Relaxed surfaces of Al4CON2 (I-42m)

Miller indices refer to the conventional cell with roughly a = 4.4 Å, c = 9.0 Å. A slab's termination, or an adsorbate's site, needn't be the most stable one. Unless it was free, the lattice is the bulk crystal's, which may come from another functional.

A (102) slab (24 Al, 6 C, 12 N and 6 O atoms), relaxed in r2SCAN:
48
Lattice="4.3908 0 0 0 12.5452 0 0 0 21.8299" pbc="T T F"
C 0.066 9.473 6.835
N 4.309 0.095 6.999
N 4.311 6.313 7.038
Al 3.504 7.932 7.1
Al 3.47 11.027 7.098
O 4.26 3.278 7.16
Al 3.487 1.637 7.261
Al 3.423 4.828 7.312
Al 1.154 0.055 8.36
Al 1.068 9.533 8.444
C 2.115 1.69 8.536
N 2.199 11.058 8.525
Al 1.072 3.259 8.636
N 2.117 4.812 8.577
Al 1.043 6.382 8.553
O 2.185 7.926 8.554
O 4.336 0.14 10.134
Al 3.215 1.712 10.126
N 0.005 9.534 10.096
Al 3.256 11.054 10.104
N 4.321 3.265 10.158
Al 3.265 4.855 10.18
C 4.376 6.396 10.152
Al 3.313 7.978 10.197
Al 1.07 0.132 11.65
Al 1.117 9.554 11.633
N 2.126 1.721 11.672
Al 1.019 3.275 11.703
O 2.141 4.847 11.696
Al 1.061 6.478 11.726
N 2.2 7.998 11.733
C 2.18 11.136 11.678
Al 3.267 1.728 13.194
N 4.312 0.175 13.253
C 4.31 3.297 13.294
N 0.004 6.474 13.305
O 4.381 9.606 13.276
Al 3.238 11.15 13.277
Al 3.264 7.998 13.385
Al 3.349 4.931 13.47
Al 1.228 0.159 14.517
Al 1.291 3.349 14.569
O 2.065 1.709 14.67
Al 1.274 6.505 14.732
Al 1.309 9.6 14.73
N 2.114 4.891 14.831
N 2.116 11.219 14.792
C 2.261 8.059 14.995

A (102) slab with CO added as an adsorbate (48 Al, 13 C, 24 N and 13 O atoms), relaxed in r2SCAN with the first 48 atoms held:
98
Lattice="8.7817 0 0 0 12.5452 0 0 0 21.8299" pbc="T T F"
C 0.066 9.473 5.585
C 4.457 9.473 5.585
N 4.309 0.095 5.749
N 8.7 0.095 5.749
N 4.311 6.313 5.788
N 8.702 6.313 5.788
Al 3.47 11.027 5.848
Al 7.861 11.027 5.848
O 4.26 3.278 5.91
O 8.651 3.278 5.91
Al 3.504 7.932 5.85
Al 7.895 7.932 5.85
Al 3.487 1.637 6.011
Al 7.877 1.637 6.011
Al 3.423 4.828 6.062
Al 7.814 4.828 6.062
Al 1.154 0.055 7.11
Al 5.544 0.055 7.11
Al 1.068 9.533 7.194
Al 5.459 9.533 7.194
C 2.115 1.69 7.286
C 6.506 1.69 7.286
N 2.117 4.812 7.327
N 6.508 4.812 7.327
Al 1.043 6.382 7.303
Al 5.434 6.382 7.303
O 2.185 7.926 7.304
O 6.576 7.926 7.304
N 2.199 11.058 7.275
N 6.59 11.058 7.275
Al 1.072 3.259 7.386
Al 5.463 3.259 7.386
N 0.005 9.534 8.846
N 4.396 9.534 8.846
O 4.336 0.14 8.884
O 8.727 0.14 8.884
Al 3.215 1.712 8.876
Al 7.605 1.712 8.876
N 4.321 3.265 8.908
N 8.712 3.265 8.908
Al 3.265 4.855 8.93
Al 7.656 4.855 8.93
C 4.376 6.396 8.902
C 8.767 6.396 8.902
Al 3.313 7.978 8.947
Al 7.703 7.978 8.947
Al 3.256 11.054 8.854
Al 7.647 11.054 8.854
Al 1.077 0.134 10.395
Al 5.459 0.133 10.399
N 2.133 1.722 10.419
N 6.515 1.721 10.417
Al 1.022 3.269 10.449
O 2.144 4.847 10.446
Al 1.123 9.555 10.382
Al 5.491 9.563 10.409
C 2.186 11.135 10.429
C 6.565 11.136 10.424
Al 5.409 3.27 10.452
O 6.53 4.847 10.45
Al 1.064 6.48 10.473
Al 5.434 6.473 10.489
N 2.204 7.998 10.483
N 6.575 7.999 10.496
Al 3.267 1.728 11.948
Al 7.666 1.732 11.93
N 4.32 0.179 12.011
N 8.716 0.184 11.978
C 4.312 3.296 12.042
C 8.703 3.299 12.027
N 8.761 6.463 12.039
O 8.75 9.602 12.014
Al 3.241 11.155 12.031
Al 7.633 11.165 12.011
N 4.376 6.459 12.058
Al 7.666 7.99 12.072
O 4.387 9.619 12.081
Al 3.323 4.918 12.186
Al 7.72 4.921 12.194
Al 3.247 7.995 12.165
Al 1.218 0.163 13.264
Al 5.634 0.199 13.27
Al 1.277 3.341 13.315
Al 5.681 3.346 13.321
O 2.059 1.71 13.416
O 6.477 1.735 13.41
Al 1.256 6.473 13.458
Al 1.313 9.618 13.471
N 2.114 11.231 13.535
N 2.108 4.876 13.563
N 6.535 4.864 13.588
Al 5.536 6.369 13.581
C 6.561 8.096 13.593
Al 5.633 9.792 13.642
N 6.586 11.305 13.55
C 2.177 8.043 13.731
C 5.635 7.943 14.636
O 5.035 9.039 15.141

A (102) slab with CO added as an adsorbate (48 Al, 13 C, 24 N and 13 O atoms), relaxed in r2SCAN with the first 48 atoms held:
98
Lattice="8.7817 0 0 0 12.5452 0 0 0 21.8299" pbc="T T F"
C 0.066 9.473 5.585
C 4.457 9.473 5.585
N 4.309 0.095 5.749
N 8.7 0.095 5.749
N 4.311 6.313 5.788
N 8.702 6.313 5.788
Al 3.47 11.027 5.848
Al 7.861 11.027 5.848
O 4.26 3.278 5.91
O 8.651 3.278 5.91
Al 3.504 7.932 5.85
Al 7.895 7.932 5.85
Al 3.487 1.637 6.011
Al 7.877 1.637 6.011
Al 3.423 4.828 6.062
Al 7.814 4.828 6.062
Al 1.154 0.055 7.11
Al 5.544 0.055 7.11
Al 1.068 9.533 7.194
Al 5.459 9.533 7.194
C 2.115 1.69 7.286
C 6.506 1.69 7.286
N 2.117 4.812 7.327
N 6.508 4.812 7.327
Al 1.043 6.382 7.303
Al 5.434 6.382 7.303
O 2.185 7.926 7.304
O 6.576 7.926 7.304
N 2.199 11.058 7.275
N 6.59 11.058 7.275
Al 1.072 3.259 7.386
Al 5.463 3.259 7.386
N 0.005 9.534 8.846
N 4.396 9.534 8.846
O 4.336 0.14 8.884
O 8.727 0.14 8.884
Al 3.215 1.712 8.876
Al 7.605 1.712 8.876
N 4.321 3.265 8.908
N 8.712 3.265 8.908
Al 3.265 4.855 8.93
Al 7.656 4.855 8.93
C 4.376 6.396 8.902
C 8.767 6.396 8.902
Al 3.313 7.978 8.947
Al 7.703 7.978 8.947
Al 3.256 11.054 8.854
Al 7.647 11.054 8.854
Al 1.053 0.137 10.403
Al 5.475 0.122 10.411
N 2.119 1.726 10.431
N 6.525 1.72 10.426
O 2.139 4.842 10.439
O 6.533 4.845 10.435
Al 1.115 9.579 10.364
Al 5.496 9.551 10.418
C 2.171 11.157 10.422
Al 1.008 3.28 10.466
Al 5.42 3.271 10.452
Al 1.066 6.447 10.457
Al 5.482 6.457 10.463
N 2.164 7.993 10.481
N 6.61 7.988 10.496
C 6.588 11.123 10.454
O 4.278 9.557 11.828
Al 3.285 1.703 11.941
Al 3.356 7.996 11.946
N 4.332 0.146 12.022
N 8.685 0.172 12.017
Al 7.65 1.737 11.967
C 4.324 3.276 12.042
N 4.421 6.479 12.004
O 0.058 9.576 12.029
Al 3.265 11.106 12.007
C 8.685 3.33 12.081
N 0.075 6.48 12.069
Al 7.684 7.994 12.118
Al 7.608 11.122 12.08
Al 3.416 4.927 12.223
Al 7.718 4.979 12.315
Al 1.232 0.141 13.253
Al 5.63 0.139 13.306
Al 1.323 3.338 13.313
Al 5.682 3.38 13.338
O 2.075 1.691 13.415
O 6.442 1.717 13.433
Al 1.321 6.445 13.46
Al 1.268 9.614 13.498
N 2.106 11.189 13.529
N 2.176 4.873 13.599
N 6.411 4.98 13.607
Al 5.526 6.673 13.647
N 6.554 11.223 13.657
C 2.396 8.042 13.762
C 6.879 8.036 13.794
Al 5.913 9.574 14.079
C 3.744 8.081 14.31
O 4.226 9.241 14.71

A (102) slab (48 Al, 12 C, 24 N and 12 O atoms), relaxed in r2SCAN with the first 48 atoms held:
96
Lattice="8.7817 0 0 0 12.5452 0 0 0 21.8299" pbc="T T F"
C 0.066 9.473 5.585
C 4.457 9.473 5.585
N 4.309 0.095 5.749
N 8.7 0.095 5.749
N 4.311 6.313 5.788
N 8.702 6.313 5.788
Al 3.47 11.027 5.848
Al 7.861 11.027 5.848
O 4.26 3.278 5.91
O 8.651 3.278 5.91
Al 3.504 7.932 5.85
Al 7.895 7.932 5.85
Al 3.487 1.637 6.011
Al 7.877 1.637 6.011
Al 3.423 4.828 6.062
Al 7.814 4.828 6.062
Al 1.154 0.055 7.11
Al 5.544 0.055 7.11
Al 1.068 9.533 7.194
Al 5.459 9.533 7.194
C 2.115 1.69 7.286
C 6.506 1.69 7.286
N 2.117 4.812 7.327
N 6.508 4.812 7.327
Al 1.043 6.382 7.303
Al 5.434 6.382 7.303
O 2.185 7.926 7.304
O 6.576 7.926 7.304
N 2.199 11.058 7.275
N 6.59 11.058 7.275
Al 1.072 3.259 7.386
Al 5.463 3.259 7.386
N 0.005 9.534 8.846
N 4.396 9.534 8.846
O 4.336 0.14 8.884
O 8.727 0.14 8.884
Al 3.215 1.712 8.876
Al 7.605 1.712 8.876
N 4.321 3.265 8.908
N 8.712 3.265 8.908
Al 3.265 4.855 8.93
Al 7.656 4.855 8.93
C 4.376 6.396 8.902
C 8.767 6.396 8.902
Al 3.313 7.978 8.947
Al 7.703 7.978 8.947
Al 3.256 11.054 8.854
Al 7.647 11.054 8.854
Al 1.069 0.133 10.399
Al 5.46 0.132 10.399
N 2.125 1.722 10.421
N 6.516 1.722 10.421
O 2.14 4.847 10.445
O 6.531 4.847 10.445
Al 1.117 9.555 10.383
Al 5.508 9.555 10.383
C 2.18 11.136 10.429
C 6.571 11.136 10.428
Al 1.02 3.276 10.453
Al 5.41 3.276 10.453
Al 1.062 6.477 10.476
Al 5.452 6.477 10.476
N 2.201 7.999 10.483
N 6.591 7.999 10.483
Al 3.267 1.729 11.943
Al 7.658 1.729 11.943
N 4.312 0.176 12.003
N 8.703 0.176 12.002
C 4.31 3.298 12.044
C 8.701 3.298 12.043
O 4.382 9.607 12.027
O 8.772 9.607 12.025
Al 3.238 11.151 12.027
Al 7.629 11.151 12.026
N 0.004 6.474 12.055
N 4.395 6.475 12.056
Al 3.264 7.999 12.136
Al 7.655 7.999 12.135
Al 3.35 4.932 12.223
Al 7.74 4.932 12.221
Al 1.226 0.161 13.268
Al 5.618 0.16 13.267
Al 1.29 3.35 13.318
Al 5.682 3.35 13.319
O 2.064 1.711 13.419
O 6.456 1.71 13.419
Al 1.273 6.506 13.482
Al 5.666 6.506 13.482
Al 1.307 9.601 13.479
Al 5.7 9.601 13.479
N 2.114 11.22 13.541
N 6.507 11.22 13.542
N 2.112 4.892 13.581
N 6.505 4.892 13.581
C 2.26 8.06 13.746
C 6.654 8.06 13.747

A (102) slab (48 Al, 12 C, 24 N and 12 O atoms), relaxed in HSE06+D4 with the first 48 atoms held:
96
Lattice="8.7817 0 0 0 12.5452 0 0 0 21.8299" pbc="T T F"
C 0.066 9.473 5.585
C 4.457 9.473 5.585
N 4.309 0.095 5.749
N 8.7 0.095 5.749
N 4.311 6.313 5.788
N 8.702 6.313 5.788
Al 3.47 11.027 5.848
Al 7.861 11.027 5.848
O 4.26 3.278 5.91
O 8.651 3.278 5.91
Al 3.504 7.932 5.85
Al 7.895 7.932 5.85
Al 3.487 1.637 6.011
Al 7.877 1.637 6.011
Al 3.423 4.828 6.062
Al 7.814 4.828 6.062
Al 1.154 0.055 7.11
Al 5.544 0.055 7.11
Al 1.068 9.533 7.194
Al 5.459 9.533 7.194
C 2.115 1.69 7.286
C 6.506 1.69 7.286
N 2.117 4.812 7.327
N 6.508 4.812 7.327
Al 1.043 6.382 7.303
Al 5.434 6.382 7.303
O 2.185 7.926 7.304
O 6.576 7.926 7.304
N 2.199 11.058 7.275
N 6.59 11.058 7.275
Al 1.072 3.259 7.386
Al 5.463 3.259 7.386
N 0.005 9.534 8.846
N 4.396 9.534 8.846
O 4.336 0.14 8.884
O 8.727 0.14 8.884
Al 3.215 1.712 8.876
Al 7.605 1.712 8.876
N 4.321 3.265 8.908
N 8.712 3.265 8.908
Al 3.265 4.855 8.93
Al 7.656 4.855 8.93
C 4.376 6.396 8.902
C 8.767 6.396 8.902
Al 3.313 7.978 8.947
Al 7.703 7.978 8.947
Al 3.256 11.054 8.854
Al 7.647 11.054 8.854
Al 1.071 0.136 10.378
Al 5.462 0.136 10.378
N 2.121 1.724 10.405
N 6.512 1.724 10.405
Al 1.025 3.279 10.433
Al 5.416 3.279 10.433
O 2.139 4.848 10.43
O 6.53 4.848 10.43
Al 1.12 9.555 10.366
Al 5.511 9.555 10.366
C 2.174 11.139 10.414
C 6.565 11.139 10.414
Al 1.069 6.479 10.459
Al 5.46 6.479 10.459
N 2.198 8.001 10.465
N 6.589 8.001 10.465
Al 3.272 1.73 11.909
Al 7.663 1.73 11.909
N 4.312 0.18 11.969
N 8.703 0.18 11.969
C 4.308 3.301 12.012
C 8.698 3.301 12.012
N 0.003 6.478 12.021
N 4.393 6.478 12.021
O 4.381 9.611 11.992
O 8.772 9.611 11.992
Al 3.246 11.153 11.995
Al 7.637 11.153 11.995
Al 3.27 8.003 12.099
Al 7.661 8.003 12.099
Al 3.352 4.938 12.179
Al 7.743 4.938 12.179
Al 1.239 0.163 13.214
Al 5.629 0.163 13.214
Al 1.299 3.354 13.269
Al 5.69 3.354 13.269
O 2.066 1.714 13.378
O 6.456 1.714 13.378
Al 1.279 6.51 13.431
Al 5.67 6.51 13.431
Al 1.317 9.606 13.424
Al 5.708 9.606 13.424
N 2.112 4.897 13.53
N 6.503 4.897 13.53
N 2.118 11.224 13.5
N 6.508 11.224 13.5
C 2.26 8.064 13.701
C 6.651 8.064 13.701

A (102) slab with CO added as an adsorbate (48 Al, 13 C, 24 N and 13 O atoms), relaxed in HSE06+D4 with the first 48 atoms held:
98
Lattice="8.7817 0 0 0 12.5452 0 0 0 21.8299" pbc="T T F"
C 0.066 9.473 5.585
C 4.457 9.473 5.585
N 4.309 0.095 5.749
N 8.7 0.095 5.749
N 4.311 6.313 5.788
N 8.702 6.313 5.788
Al 3.47 11.027 5.848
Al 7.861 11.027 5.848
O 4.26 3.278 5.91
O 8.651 3.278 5.91
Al 3.504 7.932 5.85
Al 7.895 7.932 5.85
Al 3.487 1.637 6.011
Al 7.877 1.637 6.011
Al 3.423 4.828 6.062
Al 7.814 4.828 6.062
Al 1.154 0.055 7.11
Al 5.544 0.055 7.11
Al 1.068 9.533 7.194
Al 5.459 9.533 7.194
C 2.115 1.69 7.286
C 6.506 1.69 7.286
N 2.117 4.812 7.327
N 6.508 4.812 7.327
Al 1.043 6.382 7.303
Al 5.434 6.382 7.303
O 2.185 7.926 7.304
O 6.576 7.926 7.304
N 2.199 11.058 7.275
N 6.59 11.058 7.275
Al 1.072 3.259 7.386
Al 5.463 3.259 7.386
N 0.005 9.534 8.846
N 4.396 9.534 8.846
O 4.336 0.14 8.884
O 8.727 0.14 8.884
Al 3.215 1.712 8.876
Al 7.605 1.712 8.876
N 4.321 3.265 8.908
N 8.712 3.265 8.908
Al 3.265 4.855 8.93
Al 7.656 4.855 8.93
C 4.376 6.396 8.902
C 8.767 6.396 8.902
Al 3.313 7.978 8.947
Al 7.703 7.978 8.947
Al 3.256 11.054 8.854
Al 7.647 11.054 8.854
Al 1.118 9.581 10.346
Al 1.053 0.142 10.38
Al 5.474 0.126 10.387
N 2.115 1.728 10.415
N 6.522 1.721 10.409
Al 1.012 3.283 10.446
Al 5.425 3.274 10.432
O 2.14 4.843 10.426
O 6.533 4.846 10.42
Al 1.073 6.448 10.441
Al 5.49 6.458 10.447
Al 5.5 9.551 10.402
C 6.582 11.126 10.437
C 2.166 11.16 10.409
N 2.161 7.997 10.462
N 6.608 7.99 10.476
O 4.281 9.561 11.802
Al 3.289 1.704 11.908
Al 7.655 1.74 11.933
Al 3.363 8 11.907
N 4.332 0.15 11.988
N 8.686 0.176 11.982
C 4.321 3.278 12.01
N 0.075 6.484 12.037
N 4.417 6.482 11.969
O 0.061 9.579 11.997
Al 3.273 11.109 11.977
Al 7.615 11.124 12.047
C 8.683 3.334 12.051
Al 7.686 7.996 12.084
Al 3.417 4.932 12.179
Al 7.72 4.987 12.273
Al 1.242 0.145 13.199
Al 5.643 0.143 13.252
Al 1.332 3.341 13.263
Al 5.69 3.386 13.288
O 2.075 1.694 13.374
O 6.443 1.722 13.391
Al 1.331 6.447 13.41
Al 1.284 9.62 13.437
N 2.177 4.877 13.548
N 2.107 11.196 13.488
N 6.408 4.985 13.553
Al 5.531 6.678 13.593
N 6.555 11.226 13.61
C 2.395 8.046 13.72
C 6.88 8.04 13.751
Al 5.905 9.576 14.005
C 3.738 8.087 14.271
O 4.222 9.239 14.653

A (110) slab (16 Al, 4 C, 8 N and 4 O atoms), relaxed in r2SCAN+rVV10 with the first 16 atoms held:
32
Lattice="5.4402 0 0 -1.9118 5.0932 0 0 0 24.7973" pbc="T T F"
C 0 0 10.058
Al -0.076 1.895 10.058
O 1.764 2.547 10.058
Al 1.727 4.498 10.058
N 2.72 0 11.607
Al 2.703 1.897 11.641
N -0.956 2.547 11.607
Al -0.973 4.443 11.573
O 0 0 13.156
Al -0.037 1.952 13.156
C 1.764 2.547 13.156
Al 1.688 4.442 13.156
N 2.72 0 14.705
Al 2.703 1.897 14.671
N -0.956 2.547 14.705
Al -0.973 4.443 14.739
C 1.816 2.51 6.776
O 5.339 0.07 7.088
Al 0.129 1.838 7.144
Al 1.853 4.327 7.144
Al 2.723 1.882 8.333
N -0.953 2.559 8.48
Al -0.979 4.447 8.513
N 0.798 5.087 8.48
C 5.412 0.02 16.241
Al -0.084 1.905 16.304
O 1.753 2.554 16.347
Al 1.716 4.503 16.304
Al 2.894 1.764 17.647
Al -0.878 4.377 17.616
N 2.664 0.016 17.783
N 4.449 2.594 17.783

A (102) slab (28 Al, 7 C, 14 N and 7 O atoms), relaxed in r2SCAN+rVV10:
56
Lattice="4.3813 0 0 0 12.521 0 0 0 23.3764" pbc="T T F"
C 0.069 9.464 6.822
N 4.318 0.095 7.022
N 4.302 6.298 6.992
Al 3.497 7.921 7.058
Al 3.458 11.016 7.106
O 4.26 3.262 7.151
Al 3.479 1.626 7.273
Al 3.419 4.81 7.275
Al 1.142 0.059 8.417
Al 1.065 9.525 8.436
N 2.115 4.802 8.547
Al 1.041 6.372 8.507
O 2.179 7.912 8.523
N 2.198 11.039 8.538
C 2.126 1.685 8.564
Al 1.078 3.244 8.629
O 4.356 0.141 10.147
Al 3.27 4.834 10.127
C 4.352 6.39 10.097
Al 3.294 7.979 10.136
N 0.004 9.522 10.082
Al 3.257 11.05 10.116
Al 3.232 1.698 10.153
N 4.332 3.263 10.153
Al 1.093 9.567 11.636
Al 1.093 0.144 11.741
N 2.162 1.723 11.705
Al 1.03 3.235 11.713
O 2.15 4.856 11.688
Al 1.03 6.477 11.664
N 2.162 7.988 11.672
C 2.188 11.116 11.688
Al 3.294 1.733 13.24
Al 3.27 4.877 13.249
N 4.332 6.449 13.224
Al 3.232 8.013 13.224
O 4.356 9.57 13.229
N 0.004 0.19 13.294
C 4.352 3.322 13.279
Al 3.257 11.183 13.261
Al 1.078 6.467 14.747
N 2.115 4.909 14.829
C 2.126 8.027 14.812
N 2.198 11.194 14.838
Al 1.065 0.187 14.941
O 2.179 1.8 14.853
Al 1.041 3.339 14.869
Al 1.142 9.652 14.96
Al 3.419 4.901 16.101
Al 3.479 8.085 16.103
O 4.26 6.449 16.226
Al 3.497 1.79 16.319
Al 3.458 11.216 16.27
N 4.302 3.413 16.384
N 4.318 9.616 16.354
C 0.069 0.247 16.554

A (110) slab (24 Al, 6 C, 12 N and 6 O atoms), relaxed in r2SCAN+rVV10 with the first 16 atoms held:
48
Lattice="5.4402 0 0 -1.9118 5.0932 0 0 0 30.9933" pbc="T T F"
O 0 0 13.156
Al -0.037 1.952 13.156
C 1.764 2.547 13.156
Al 1.688 4.442 13.156
N 2.72 0 14.705
Al 2.703 1.897 14.671
N -0.956 2.547 14.705
Al -0.973 4.443 14.739
C 0 0 16.254
Al -0.076 1.895 16.254
O 1.764 2.547 16.254
Al 1.727 4.498 16.254
N 2.72 0 17.803
Al 2.703 1.897 17.837
N -0.956 2.547 17.803
Al -0.973 4.443 17.769
C 1.825 2.504 6.775
O 5.349 0.063 7.09
Al 0.14 1.83 7.15
Al 1.864 4.319 7.15
Al 2.737 1.873 8.325
N -0.944 2.552 8.486
Al -0.969 4.44 8.512
N 0.808 5.08 8.486
Al -0.066 1.893 10.074
O 1.76 2.549 10.054
Al 1.733 4.49 10.074
C -1.903 5.087 10.053
N 2.72 0.002 11.606
Al 2.695 1.902 11.625
N 4.482 2.546 11.606
Al -0.972 4.442 11.571
O 5.435 0.004 19.35
Al -0.038 1.955 19.359
C 1.765 2.546 19.358
Al 1.684 4.442 19.359
Al 2.72 1.885 20.853
N -0.951 2.554 20.903
Al -0.986 4.452 20.927
N 0.803 5.086 20.903
C 5.407 0.023 22.435
Al -0.08 1.908 22.503
O 1.754 2.554 22.543
Al 1.714 4.498 22.503
Al 2.895 1.763 23.839
Al -0.88 4.379 23.809
N 2.661 0.016 23.978
N 4.449 2.596 23.978
